Relaxed structures from a DFT study of Si on Se's site in free-standing monolayer 2H-WSe2

They can include metastable forms and reference structures, such as a clean host or a free molecule. Learned potentials proposed many of the starting structures, and made any amorphous part.

A slab (Se71SiW36, charge +1, net moment 3 μB), relaxed in HSE06:
108
Lattice="19.7233 0 0 -9.8616 17.0809 0 0 0 19" pbc="T T F"
Se 0.001 1.898 7.805
Se 3.308 1.895 7.833
Se 16.415 1.893 7.828
Se -1.649 4.756 7.839
Se 1.652 4.763 7.834
Se -8.211 16.122 7.84
Se 8.204 16.116 7.829
Se 6.584 1.897 7.861
Se 9.861 1.897 7.868
Se 13.14 1.898 7.861
Se 4.939 4.749 7.863
Se 8.223 4.747 7.866
Se 11.505 4.746 7.867
Se 14.787 4.748 7.863
Se -3.289 7.596 7.865
Se -0.001 7.597 7.865
Se 3.292 7.6 7.861
Se 6.579 7.594 7.866
Se 9.863 7.592 7.87
Se 13.148 7.594 7.869
Se -4.932 10.438 7.872
Se -1.645 10.441 7.867
Se 1.644 10.44 7.865
Se 4.931 10.438 7.869
Se 8.219 10.437 7.867
Se 11.507 10.436 7.869
Se -6.571 13.281 7.865
Se -3.286 13.283 7.867
Se -0.002 13.284 7.87
Se 3.284 13.283 7.863
Se 6.57 13.277 7.861
Se 9.862 13.278 7.864
Se -4.926 16.128 7.865
Se -1.642 16.131 7.865
Se 1.64 16.129 7.863
Se 4.921 16.126 7.859
W 3.28 0.013 9.511
W 6.578 0.002 9.527
W 13.144 0.001 9.524
W 16.444 0.005 9.505
W 19.707 0.014 9.475
W 1.638 2.843 9.481
W 4.935 2.845 9.518
W 8.218 2.849 9.53
W 11.505 2.847 9.53
W 14.793 2.842 9.518
W 18.083 2.825 9.475
W -3.286 5.691 9.52
W 0.008 5.681 9.51
W 3.288 5.698 9.518
W 6.579 5.696 9.527
W 9.864 5.693 9.532
W 13.148 5.695 9.529
W -4.93 8.538 9.533
W -1.646 8.543 9.528
W 1.647 8.542 9.527
W 4.933 8.539 9.53
W 8.219 8.542 9.532
W 11.506 8.54 9.533
W -6.576 11.389 9.533
W -3.286 11.387 9.532
W 0 11.384 9.531
W 3.286 11.389 9.529
W 6.575 11.387 9.53
W 9.862 11.385 9.529
W -8.219 14.236 9.521
W -4.93 14.23 9.529
W -1.646 14.235 9.531
W 1.644 14.234 9.529
W 4.93 14.229 9.524
W 8.215 14.237 9.518
W 0.001 17.078 9.529
Si 0.019 1.911 11.103
Se 3.272 1.902 11.173
Se 6.572 1.899 11.19
Se 9.862 1.897 11.192
Se 13.153 1.897 11.188
Se 16.455 1.891 11.17
Se -1.63 4.717 11.166
Se 1.64 4.729 11.173
Se 4.93 4.744 11.182
Se 8.219 4.746 11.193
Se 11.507 4.744 11.194
Se 14.795 4.74 11.184
Se -3.283 7.584 11.191
Se 0.001 7.579 11.18
Se 3.287 7.589 11.19
Se 6.576 7.591 11.193
Se 9.862 7.591 11.195
Se 13.15 7.59 11.195
Se -4.931 10.438 11.195
Se -1.642 10.437 11.195
Se 1.644 10.436 11.193
Se 4.93 10.438 11.192
Se 8.218 10.44 11.194
Se 11.505 10.439 11.195
Se -6.578 13.292 11.192
Se -3.287 13.286 11.195
Se 0 13.285 11.191
Se 3.288 13.287 11.192
Se 6.576 13.289 11.188
Se 9.859 13.29 11.185
Se -4.941 16.138 11.18
Se -1.645 16.133 11.193
Se 1.646 16.131 11.192
Se 4.938 16.136 11.176
Se -8.234 16.158 11.167
Se 8.222 16.152 11.17

A slab (Se71SiW36), relaxed in HSE06:
108
Lattice="19.7233 0 0 -9.8616 17.0809 0 0 0 19" pbc="T T F"
Se 3.345 1.884 7.811
Se 6.599 1.894 7.849
Se 16.379 1.885 7.815
Se -1.661 4.801 7.815
Se 1.66 4.803 7.813
Se -6.559 13.266 7.85
Se -8.177 16.088 7.811
Se 8.176 16.089 7.813
Se 9.862 1.895 7.863
Se 13.126 1.895 7.852
Se 8.223 4.746 7.858
Se 11.501 4.746 7.859
Se 14.784 4.749 7.867
Se 4.94 4.75 7.863
Se -3.296 7.613 7.853
Se 0 7.604 7.866
Se 3.296 7.615 7.85
Se 6.578 7.595 7.858
Se 9.862 7.591 7.863
Se 13.146 7.594 7.859
Se -4.928 10.439 7.863
Se -1.643 10.445 7.86
Se 1.643 10.445 7.859
Se 4.928 10.44 7.863
Se 8.217 10.434 7.858
Se 11.507 10.434 7.858
Se -3.28 13.282 7.858
Se 0 13.285 7.865
Se 3.281 13.283 7.859
Se 6.559 13.266 7.851
Se 9.861 13.275 7.864
Se -4.919 16.125 7.863
Se -1.637 16.128 7.858
Se 1.639 16.128 7.86
Se 4.919 16.126 7.867
Se 0 1.898 7.99
W 3.282 0.003 9.504
W 6.589 0.003 9.519
W 13.134 0.004 9.522
W 16.442 0.003 9.508
W 4.956 2.828 9.509
W 8.222 2.848 9.522
W 11.501 2.848 9.524
W 14.768 2.828 9.513
W 1.803 2.938 9.482
W 17.923 2.937 9.485
W -3.284 5.724 9.513
W 0 5.687 9.507
W 3.284 5.725 9.51
W 6.584 5.699 9.519
W 9.862 5.692 9.523
W 13.139 5.699 9.522
W -4.934 8.543 9.524
W 4.934 8.544 9.523
W 8.217 8.541 9.523
W 11.506 8.541 9.523
W -1.654 8.551 9.522
W 1.654 8.551 9.521
W -6.573 11.383 9.523
W -3.283 11.389 9.525
W 0 11.387 9.525
W 3.283 11.39 9.525
W 6.573 11.383 9.523
W 9.862 11.376 9.52
W -8.19 14.222 9.509
W -4.927 14.22 9.519
W -1.644 14.234 9.524
W 1.644 14.234 9.525
W 4.926 14.22 9.521
W 8.19 14.221 9.51
W 9.862 16.897 9.482
W 0 17.076 9.525
Si 0.003 1.896 10.645
Se 3.314 1.893 11.183
Se 6.587 1.896 11.186
Se 9.861 1.897 11.185
Se 13.136 1.896 11.189
Se 16.411 1.894 11.187
Se 4.934 4.746 11.164
Se 8.22 4.746 11.185
Se 11.503 4.746 11.187
Se 14.789 4.747 11.167
Se -1.653 4.769 11.187
Se 1.655 4.77 11.184
Se -3.292 7.604 11.189
Se 0.001 7.592 11.168
Se 3.292 7.603 11.187
Se 6.577 7.592 11.185
Se 9.861 7.592 11.183
Se 13.146 7.593 11.187
Se -4.93 10.439 11.185
Se -1.643 10.441 11.189
Se 1.643 10.441 11.189
Se 4.93 10.439 11.185
Se 8.219 10.436 11.185
Se 11.505 10.436 11.186
Se -6.566 13.275 11.186
Se -3.285 13.285 11.188
Se 0 13.285 11.186
Se 3.285 13.285 11.189
Se 6.567 13.275 11.187
Se 9.862 13.282 11.164
Se -8.201 16.111 11.183
Se -4.931 16.132 11.164
Se -1.643 16.13 11.188
Se 1.642 16.13 11.189
Se 4.931 16.131 11.168
Se 8.202 16.109 11.184

A slab (Se71SiW36, net moment 2 μB), relaxed in HSE06:
108
Lattice="19.7233 0 0 -9.8616 17.0809 0 0 0 19" pbc="T T F"
Se 0.001 1.892 7.832
Se 16.434 1.892 7.846
Se -1.65 4.775 7.809
Se 1.651 4.778 7.807
Se -8.198 16.115 7.837
Se 8.194 16.111 7.83
Se 3.288 1.893 7.851
Se 6.576 1.897 7.865
Se 9.862 1.898 7.871
Se 13.147 1.897 7.863
Se 4.933 4.743 7.862
Se 8.219 4.741 7.869
Se 11.506 4.741 7.869
Se 14.793 4.742 7.863
Se -3.292 7.6 7.855
Se 0 7.606 7.853
Se 3.293 7.601 7.855
Se 6.576 7.59 7.862
Se 9.863 7.586 7.866
Se 13.148 7.589 7.863
Se -4.93 10.438 7.863
Se -1.645 10.447 7.858
Se 1.644 10.447 7.857
Se 4.93 10.438 7.862
Se 8.217 10.432 7.862
Se 11.507 10.433 7.863
Se -6.57 13.279 7.861
Se -3.286 13.287 7.864
Se -0.001 13.29 7.865
Se 3.284 13.287 7.862
Se 6.569 13.278 7.859
Se 9.862 13.274 7.854
Se -4.925 16.13 7.862
Se -1.644 16.135 7.869
Se 1.642 16.134 7.868
Se 4.923 16.13 7.86
W 6.572 0.003 9.529
W 9.861 0.001 9.532
W 13.15 0.003 9.527
W 4.929 2.845 9.52
W 8.215 2.844 9.532
W 11.509 2.844 9.531
W 14.796 2.841 9.519
W -1.624 2.896 9.469
W 1.622 2.904 9.475
W -3.274 5.696 9.511
W 0.004 5.681 9.494
W 3.276 5.696 9.51
W 6.573 5.695 9.525
W 9.862 5.691 9.53
W 13.152 5.694 9.525
W -4.931 8.539 9.524
W -1.648 8.548 9.515
W 1.648 8.549 9.515
W 4.932 8.54 9.522
W 8.218 8.537 9.526
W 11.507 8.537 9.526
W -6.573 11.384 9.524
W -3.287 11.389 9.524
W 0 11.389 9.522
W 3.286 11.389 9.523
W 6.574 11.384 9.523
W 9.861 11.381 9.521
W -4.93 14.234 9.525
W -1.644 14.235 9.528
W 1.644 14.235 9.527
W 4.928 14.233 9.522
W 8.219 14.228 9.512
W 11.503 14.227 9.514
W -6.581 17.064 9.514
W 6.584 17.061 9.511
W 9.853 17.052 9.493
Si 0.011 1.842 11.056
Se 3.244 1.906 11.155
Se 6.563 1.899 11.192
Se 9.862 1.898 11.193
Se 13.161 1.898 11.191
Se 16.482 1.901 11.152
Se -1.619 4.741 11.172
Se 1.624 4.747 11.177
Se 4.92 4.745 11.178
Se 8.214 4.745 11.19
Se 11.51 4.744 11.19
Se 14.806 4.742 11.177
Se -3.282 7.589 11.179
Se 0 7.584 11.162
Se 3.283 7.591 11.178
Se 6.572 7.591 11.187
Se 9.862 7.59 11.189
Se 13.152 7.59 11.188
Se -4.93 10.437 11.186
Se -1.642 10.438 11.184
Se 1.643 10.439 11.184
Se 4.93 10.438 11.184
Se 8.218 10.436 11.185
Se 11.505 10.436 11.186
Se -6.578 13.286 11.183
Se -3.289 13.285 11.189
Se 0 13.284 11.188
Se 3.288 13.285 11.187
Se 6.577 13.285 11.18
Se 9.861 13.281 11.178
Se -8.227 16.131 11.177
Se -4.938 16.134 11.185
Se -1.646 16.133 11.191
Se 1.646 16.132 11.19
Se 4.938 16.133 11.181
Se 8.221 16.128 11.18

A slab (Se71SiW36, charge +2, net moment 2 μB), relaxed in HSE06:
108
Lattice="19.7233 0 0 -9.8616 17.0809 0 0 0 19" pbc="T T F"
Se 3.347 1.883 7.806
Se 16.378 1.883 7.806
Se -1.66 4.803 7.807
Se 1.661 4.803 7.807
Se -8.175 16.088 7.807
Se 8.176 16.088 7.806
Se 6.598 1.897 7.852
Se 9.862 1.894 7.852
Se 13.126 1.897 7.852
Se 8.226 4.746 7.858
Se 11.498 4.746 7.858
Se 4.945 4.753 7.859
Se 14.779 4.753 7.859
Se -3.298 7.612 7.853
Se 0 7.607 7.86
Se 3.299 7.612 7.853
Se 6.58 7.597 7.858
Se 9.862 7.592 7.854
Se 13.144 7.597 7.858
Se -4.928 10.44 7.854
Se -1.643 10.445 7.857
Se 1.644 10.445 7.857
Se 4.928 10.439 7.854
Se 8.216 10.431 7.858
Se 11.508 10.431 7.858
Se -6.562 13.264 7.852
Se -3.28 13.281 7.857
Se 0 13.284 7.855
Se 3.281 13.281 7.857
Se 6.563 13.264 7.852
Se 9.862 13.268 7.86
Se -4.917 16.123 7.86
Se -1.637 16.127 7.856
Se 1.638 16.127 7.856
Se 4.918 16.123 7.86
Se 0.001 1.898 8.004
W 3.284 0.002 9.507
W 6.587 0.002 9.519
W 9.862 0.002 9.522
W 13.137 0.002 9.518
W 16.441 0.002 9.506
W 4.949 2.835 9.511
W 8.231 2.845 9.522
W 11.493 2.845 9.522
W 14.776 2.835 9.51
W 1.821 2.948 9.482
W 17.903 2.948 9.482
W -3.286 5.714 9.511
W 0 5.689 9.507
W 3.287 5.714 9.511
W 6.584 5.699 9.52
W 9.862 5.701 9.524
W 13.14 5.699 9.52
W -1.651 8.55 9.52
W 1.652 8.55 9.52
W 8.225 8.536 9.524
W 11.499 8.536 9.524
W -4.935 8.552 9.523
W 4.936 8.552 9.523
W -6.566 11.377 9.523
W -3.289 11.386 9.524
W 0 11.393 9.524
W 3.289 11.386 9.524
W 6.567 11.376 9.523
W 9.862 11.375 9.521
W -8.199 14.224 9.511
W -4.926 14.222 9.519
W -1.638 14.231 9.523
W 1.639 14.231 9.523
W 4.927 14.222 9.519
W 8.2 14.224 9.511
W 9.862 16.877 9.482
Si 0.001 1.898 10.632
Se 3.316 1.892 11.19
Se 6.587 1.898 11.184
Se 9.862 1.895 11.193
Se 13.137 1.898 11.184
Se 16.409 1.892 11.19
Se 4.939 4.748 11.171
Se 8.223 4.745 11.187
Se 11.501 4.745 11.187
Se 14.785 4.748 11.171
Se -1.652 4.771 11.19
Se 1.653 4.771 11.19
Se -3.294 7.601 11.185
Se 0 7.594 11.171
Se 3.294 7.601 11.185
Se 6.578 7.594 11.187
Se 9.862 7.591 11.194
Se 13.146 7.594 11.187
Se -4.928 10.439 11.194
Se -1.643 10.441 11.188
Se 1.643 10.441 11.188
Se 4.929 10.439 11.194
Se 8.217 10.434 11.188
Se 11.507 10.434 11.188
Se -6.568 13.274 11.185
Se -3.283 13.284 11.187
Se 0 13.285 11.192
Se 3.284 13.284 11.187
Se 6.569 13.274 11.185
Se 9.862 13.276 11.171
Se -8.199 16.111 11.19
Se -4.927 16.13 11.17
Se -1.64 16.13 11.187
Se 1.641 16.13 11.187
Se 4.928 16.13 11.17
Se 8.199 16.111 11.19

A slab (Se71SiW36, charge -1, net moment 1 μB), relaxed in r2SCAN+rVV10:
108
Lattice="19.7951 0 0 -9.8975 17.143 0 0 0 19" pbc="T T F"
Se 0.001 1.904 7.823
Se 3.323 1.89 7.815
Se 6.607 1.901 7.846
Se 13.189 1.9 7.846
Se 16.473 1.889 7.816
Se -1.648 4.789 7.815
Se 1.648 4.79 7.816
Se 4.95 4.762 7.844
Se 14.846 4.762 7.845
Se -3.3 7.627 7.846
Se 0 7.634 7.841
Se 3.301 7.628 7.845
Se -6.591 13.327 7.845
Se 6.591 13.327 7.846
Se 9.898 13.333 7.844
Se -8.223 16.179 7.816
Se -4.935 16.183 7.841
Se 4.936 16.182 7.842
Se 8.222 16.178 7.816
Se 9.898 1.902 7.855
Se 8.249 4.761 7.853
Se 11.546 4.76 7.853
Se 6.599 7.62 7.853
Se 9.898 7.619 7.856
Se 13.197 7.62 7.853
Se -4.947 10.476 7.854
Se -1.649 10.481 7.852
Se 1.65 10.482 7.852
Se 4.948 10.477 7.854
Se 8.247 10.475 7.853
Se 11.548 10.475 7.853
Se -3.293 13.33 7.852
Se 0 13.333 7.856
Se 3.294 13.331 7.853
Se -1.645 16.187 7.852
Se 1.645 16.187 7.853
W 4.95 2.849 9.499
W 14.846 2.848 9.5
W 1.673 2.87 9.468
W 8.248 2.855 9.517
W 11.548 2.854 9.517
W 18.124 2.869 9.469
W -3.292 5.718 9.499
W 0 5.723 9.493
W 3.293 5.718 9.499
W 6.598 5.713 9.513
W 9.898 5.713 9.519
W 13.198 5.713 9.514
W -4.946 8.571 9.517
W -1.649 8.576 9.512
W 1.65 8.576 9.512
W 4.947 8.572 9.517
W 8.248 8.572 9.519
W 11.549 8.572 9.519
W -6.596 11.43 9.517
W -3.297 11.429 9.519
W 0.001 11.429 9.52
W 3.298 11.429 9.519
W 6.597 11.429 9.517
W 9.898 11.43 9.513
W -8.24 14.289 9.499
W -4.944 14.283 9.512
W -1.648 14.285 9.52
W 1.649 14.284 9.52
W 4.945 14.282 9.513
W 8.241 14.289 9.499
W -6.589 17.139 9.493
W -3.294 17.14 9.512
W 0 17.14 9.52
W 3.295 17.14 9.513
W 6.591 17.138 9.493
W 9.897 17.117 9.468
Si 0.001 1.903 10.996
Se 3.279 1.902 11.157
Se 6.59 1.903 11.176
Se 9.898 1.904 11.183
Se 13.205 1.903 11.176
Se 16.518 1.901 11.158
Se -1.636 4.745 11.158
Se 1.636 4.746 11.157
Se 4.938 4.756 11.165
Se 8.244 4.76 11.181
Se 11.551 4.76 11.181
Se 14.858 4.755 11.165
Se -3.294 7.612 11.175
Se 0.001 7.615 11.17
Se 3.295 7.612 11.175
Se 6.596 7.616 11.181
Se 9.898 7.619 11.183
Se 13.2 7.616 11.181
Se -4.948 10.476 11.182
Se -1.649 10.474 11.183
Se 1.65 10.474 11.183
Se 4.949 10.476 11.182
Se 8.249 10.48 11.181
Se 11.547 10.48 11.18
Se -6.601 13.341 11.175
Se -3.3 13.334 11.183
Se 0 13.333 11.185
Se 3.301 13.334 11.183
Se 6.602 13.341 11.176
Se 9.898 13.346 11.165
Se -8.255 16.211 11.156
Se -4.952 16.192 11.17
Se -1.651 16.19 11.183
Se 1.651 16.19 11.184
Se 4.953 16.192 11.171
Se 8.256 16.21 11.157

A slab (Se71SiW36, charge -2), relaxed in r2SCAN+rVV10:
108
Lattice="19.7951 0 0 -9.8975 17.143 0 0 0 19" pbc="T T F"
Se 0.001 1.904 7.78
Se 3.307 1.896 7.842
Se 16.489 1.895 7.841
Se -1.644 4.772 7.841
Se 1.645 4.772 7.842
Se -8.236 16.19 7.842
Se 8.236 16.189 7.841
Se 6.604 1.898 7.866
Se 9.898 1.901 7.876
Se 13.192 1.897 7.865
Se 4.949 4.762 7.86
Se 8.249 4.759 7.875
Se 11.547 4.759 7.875
Se 14.847 4.761 7.86
Se -3.295 7.626 7.865
Se 0.001 7.628 7.859
Se 3.296 7.626 7.865
Se 6.597 7.621 7.875
Se 9.898 7.619 7.878
Se 13.199 7.62 7.874
Se -4.946 10.478 7.875
Se -1.648 10.481 7.874
Se 1.648 10.481 7.874
Se 4.946 10.478 7.875
Se 8.246 10.477 7.875
Se 11.55 10.477 7.875
Se -6.59 13.333 7.865
Se -3.294 13.332 7.875
Se 0 13.333 7.878
Se 3.294 13.332 7.874
Se 6.59 13.333 7.865
Se 9.898 13.334 7.86
Se -4.941 16.186 7.859
Se -1.646 16.186 7.875
Se 1.646 16.186 7.875
Se 4.941 16.186 7.86
W 0 0.048 9.487
W 3.303 -0.001 9.511
W -1.607 2.833 9.486
W 1.608 2.832 9.487
W 4.947 2.854 9.516
W 8.247 2.852 9.537
W 11.55 2.852 9.537
W 14.849 2.852 9.515
W -3.294 5.714 9.515
W 0 5.717 9.51
W 3.295 5.714 9.516
W 6.594 5.712 9.533
W 9.898 5.712 9.54
W 13.201 5.711 9.532
W -4.943 8.572 9.536
W -1.645 8.574 9.531
W 1.646 8.574 9.531
W 4.944 8.572 9.537
W 8.247 8.573 9.54
W 11.549 8.572 9.539
W -6.594 11.433 9.536
W -3.296 11.429 9.54
W 0 11.43 9.541
W 3.297 11.43 9.54
W 6.595 11.433 9.537
W 9.897 11.434 9.532
W -8.244 14.29 9.516
W -4.944 14.288 9.532
W -1.648 14.284 9.542
W 1.648 14.284 9.542
W 4.945 14.287 9.532
W 8.246 14.29 9.516
W -3.298 17.138 9.532
W 0 17.14 9.541
W 3.298 17.138 9.532
W 6.597 17.141 9.51
Si -0.001 1.904 11.22
Se 3.253 1.911 11.167
Se 6.583 1.902 11.194
Se 9.898 1.904 11.202
Se 13.214 1.902 11.194
Se 16.545 1.91 11.166
Se -1.63 4.718 11.166
Se 1.631 4.719 11.166
Se 4.932 4.752 11.184
Se 8.243 4.759 11.2
Se 11.554 4.758 11.199
Se 14.864 4.751 11.183
Se -3.289 7.605 11.193
Se 0 7.603 11.189
Se 3.289 7.606 11.193
Se 6.593 7.616 11.199
Se 9.898 7.619 11.203
Se 13.203 7.615 11.199
Se -4.948 10.476 11.202
Se -1.648 10.472 11.203
Se 1.649 10.472 11.203
Se 4.948 10.476 11.202
Se 8.248 10.483 11.2
Se 11.547 10.483 11.199
Se -6.604 13.348 11.193
Se -3.302 13.335 11.203
Se 0 13.333 11.207
Se 3.303 13.336 11.203
Se 6.605 13.349 11.193
Se 9.898 13.354 11.183
Se -8.276 16.23 11.166
Se -4.962 16.198 11.19
Se -1.653 16.191 11.203
Se 1.653 16.191 11.203
Se 4.963 16.198 11.19
Se 8.276 16.229 11.167

A slab (Se71SiW36, charge -2, net moment 2 μB), relaxed in r2SCAN+rVV10:
108
Lattice="19.7951 0 0 -9.8975 17.143 0 0 0 19" pbc="T T F"
Se 0.001 1.904 7.831
Se 3.32 1.889 7.823
Se 13.191 1.902 7.848
Se 16.476 1.889 7.821
Se -1.647 4.787 7.819
Se 1.646 4.787 7.824
Se 4.948 4.76 7.847
Se -3.299 7.625 7.849
Se 0.001 7.632 7.845
Se 3.3 7.625 7.848
Se 6.594 13.329 7.848
Se 9.899 13.335 7.849
Se -8.224 16.18 7.821
Se -4.937 16.185 7.846
Se 4.938 16.183 7.846
Se 8.224 16.181 7.823
Se 6.605 1.901 7.85
Se 9.899 1.904 7.857
Se 8.248 4.761 7.857
Se 11.547 4.76 7.856
Se 14.849 4.761 7.851
Se 6.597 7.619 7.856
Se 9.899 7.619 7.858
Se 13.198 7.62 7.855
Se -4.947 10.476 7.856
Se -1.65 10.481 7.855
Se 1.649 10.48 7.854
Se 4.949 10.477 7.857
Se 8.247 10.477 7.856
Se 11.548 10.476 7.856
Se -6.592 13.33 7.85
Se -3.295 13.331 7.855
Se 0.001 13.333 7.857
Se 3.296 13.332 7.854
Se -1.646 16.188 7.855
Se 1.646 16.188 7.855
W 9.897 -0.001 9.519
W 13.194 0 9.513
W 14.849 2.845 9.502
W 1.671 2.868 9.475
W 4.949 2.85 9.503
W 8.248 2.853 9.517
W 11.55 2.855 9.517
W 18.125 2.871 9.474
W -3.287 5.717 9.502
W -0.004 5.722 9.497
W 3.294 5.718 9.502
W 6.594 5.712 9.514
W 9.899 5.713 9.518
W 13.197 5.714 9.514
W -4.946 8.571 9.517
W -1.649 8.574 9.513
W 1.652 8.575 9.513
W 4.945 8.571 9.517
W 8.248 8.572 9.518
W 11.549 8.571 9.518
W -6.596 11.43 9.517
W -3.3 11.429 9.519
W 0.001 11.429 9.518
W 3.297 11.429 9.518
W 6.598 11.432 9.517
W 9.898 11.431 9.514
W -8.241 14.293 9.502
W -4.944 14.285 9.513
W -1.648 14.285 9.519
W 1.649 14.285 9.518
W 4.948 14.282 9.513
W 8.241 14.29 9.502
W -6.593 17.137 9.498
W -3.295 17.14 9.513
W 6.59 17.141 9.497
W 9.9 17.118 9.475
Si 0 1.904 11
Se 3.279 1.901 11.16
Se 6.59 1.903 11.175
Se 9.899 1.905 11.179
Se 13.206 1.904 11.175
Se 16.518 1.9 11.161
Se -1.636 4.745 11.162
Se 1.635 4.746 11.158
Se 4.938 4.755 11.167
Se 8.244 4.761 11.177
Se 11.551 4.76 11.178
Se 14.859 4.755 11.163
Se -3.294 7.612 11.174
Se 0.001 7.615 11.169
Se 3.295 7.612 11.175
Se 6.595 7.616 11.177
Se 9.898 7.619 11.179
Se 13.2 7.617 11.178
Se -4.948 10.476 11.18
Se -1.649 10.475 11.179
Se 1.649 10.474 11.18
Se 4.95 10.476 11.178
Se 8.249 10.48 11.177
Se 11.546 10.479 11.177
Se -6.601 13.341 11.174
Se -3.3 13.333 11.18
Se 0.001 13.333 11.181
Se 3.301 13.334 11.179
Se 6.602 13.34 11.175
Se 9.898 13.347 11.165
Se -8.255 16.21 11.162
Se -4.951 16.193 11.17
Se -1.651 16.191 11.18
Se 1.651 16.19 11.179
Se 4.953 16.191 11.169
Se 8.254 16.211 11.159

A slab (Se71SiW36, charge +1, net moment 1 μB), relaxed in HSE06:
108
Lattice="19.7233 0 0 -9.8616 17.0809 0 0 0 19" pbc="T T F"
Se 3.35 1.884 7.809
Se 16.379 1.88 7.815
Se -1.657 4.803 7.814
Se 1.662 4.798 7.817
Se -8.174 16.084 7.808
Se 8.181 16.09 7.818
Se 6.599 1.894 7.85
Se 9.86 1.895 7.857
Se 13.128 1.896 7.854
Se 8.225 4.747 7.857
Se 11.499 4.745 7.858
Se 4.941 4.751 7.863
Se 14.779 4.752 7.86
Se -3.296 7.611 7.854
Se 0.001 7.607 7.862
Se 3.299 7.614 7.851
Se 6.578 7.594 7.858
Se 9.86 7.592 7.858
Se 13.146 7.597 7.858
Se -4.93 10.441 7.857
Se -1.641 10.446 7.857
Se 1.644 10.443 7.858
Se 4.928 10.44 7.858
Se 8.218 10.434 7.858
Se 11.507 10.431 7.857
Se -6.559 13.265 7.851
Se -3.28 13.28 7.856
Se -0.001 13.285 7.859
Se 3.283 13.282 7.859
Se 6.562 13.264 7.851
Se 9.861 13.273 7.863
Se -4.92 16.126 7.865
Se -1.636 16.128 7.856
Se 1.638 16.126 7.857
Se 4.917 16.123 7.861
Se -0.002 1.899 8
W 3.276 0.006 9.507
W 6.591 0.001 9.519
W 9.864 -0.001 9.523
W 13.136 0 9.52
W 16.432 -0.001 9.51
W 4.956 2.831 9.511
W 8.225 2.848 9.522
W 11.495 2.845 9.522
W 14.774 2.838 9.512
W 1.815 2.932 9.486
W 17.91 2.947 9.489
W -3.289 5.713 9.512
W -0.001 5.695 9.51
W 3.286 5.724 9.513
W 6.585 5.697 9.52
W 9.863 5.697 9.522
W 13.139 5.7 9.52
W -4.934 8.549 9.522
W 1.654 8.547 9.52
W 4.937 8.548 9.523
W 8.218 8.54 9.523
W 11.503 8.537 9.522
W -1.65 8.553 9.52
W -6.572 11.381 9.522
W -3.285 11.386 9.523
W 0.002 11.39 9.523
W 3.285 11.388 9.524
W 6.57 11.378 9.523
W 9.864 11.376 9.52
W -8.193 14.22 9.511
W -4.923 14.218 9.519
W -1.643 14.234 9.523
W 1.641 14.231 9.523
W 4.931 14.222 9.52
W 8.192 14.22 9.513
W 9.875 16.889 9.486
Si -0.005 1.9 10.643
Se 3.32 1.892 11.191
Se 6.589 1.895 11.186
Se 9.86 1.896 11.188
Se 13.137 1.897 11.184
Se 16.406 1.89 11.191
Se 4.937 4.747 11.168
Se 8.223 4.747 11.186
Se 11.501 4.745 11.186
Se 14.784 4.75 11.172
Se -1.652 4.775 11.192
Se 1.656 4.769 11.185
Se -3.292 7.602 11.184
Se 0.001 7.597 11.172
Se 3.296 7.605 11.188
Se 6.578 7.592 11.186
Se 9.86 7.592 11.187
Se 13.147 7.595 11.186
Se -4.93 10.441 11.188
Se -1.641 10.443 11.188
Se 1.644 10.44 11.187
Se 4.928 10.439 11.189
Se 8.219 10.435 11.186
Se 11.506 10.433 11.186
Se -6.564 13.274 11.186
Se -3.283 13.283 11.187
Se -0.001 13.286 11.187
Se 3.286 13.284 11.187
Se 6.567 13.271 11.188
Se 9.862 13.278 11.169
Se -8.196 16.106 11.192
Se -4.93 16.132 11.165
Se -1.639 16.13 11.187
Se 1.641 16.128 11.188
Se 4.925 16.128 11.173
Se 8.203 16.109 11.185
